Relaxed crystal structures

Ga3Si2As3 (R3m), relaxed in r2SCAN:
{"group": "R3m", "cell": {"a": 7.949, "c": 9.694}, "sites": [["Si", "3a", 0, 0, 0.002], ["Si", "3a", 0, 0, 0.2446], ["Ga", "9b", 0.1615, 0.8385, 0.3297], ["As", "9b", 0.1689, 0.8311, 0.5833]]}

Ga4SiAs4 (P31m), relaxed in r2SCAN:
{"group": "P31m", "cell": {"a": 6.92, "c": 9.756}, "sites": [["Si", "1a", 0, 0, 0.004], ["Si", "1a", 0, 0, 0.2438], ["Ga", "2b", "1/3", "2/3", 0.0061], ["As", "2b", "1/3", "2/3", 0.2534], ["Ga", "3c", 0.3249, 0, 0.3245], ["As", "3c", 0.335, 0, 0.5786], ["Ga", "3c", 0.6696, 0, 0.661], ["As", "3c", 0.675, 0, 0.9149]]}

Ga3SiAs3 (R3), no spin, relaxed in r2SCAN:
{"group": "R3", "cell": {"a": 10.543, "c": 9.755}, "sites": [["Si", "3a", 0, 0, 0.004], ["Si", "3a", 0, 0, 0.2437], ["Ga", "9b", 0.2867, 0.8525, -0.0044], ["Ga", "9b", 0.7152, 0.1472, 0.0001], ["As", "9b", 0.2842, 0.8575, 0.2476], ["As", "9b", 0.7116, 0.1467, 0.2532]]}

Ga3GeAs3 (R3), relaxed in r2SCAN:
{"group": "R3", "cell": {"a": 10.619, "c": 9.83}, "sites": [["Ge", "3a", 0, 0, 0], ["Ge", "3a", 0, 0, 0.2481], ["Ga", "9b", 0.2864, 0.8559, -0.0052], ["Ga", "9b", 0.7141, 0.1458, -0.0053], ["As", "9b", 0.2855, 0.8582, 0.2452], ["As", "9b", 0.713, 0.1431, 0.2457]]}

Ga3SiAs3 (R3), relaxed in r2SCAN:
{"group": "R3", "cell": {"a": 10.543, "c": 9.755}, "sites": [["Si", "3a", 0, 0, 0.004], ["Si", "3a", 0, 0, 0.2436], ["Ga", "9b", 0.2866, 0.8525, -0.0045], ["Ga", "9b", 0.7152, 0.1472, 0.0001], ["As", "9b", 0.2842, 0.8575, 0.2475], ["As", "9b", 0.7115, 0.1467, 0.2532]]}
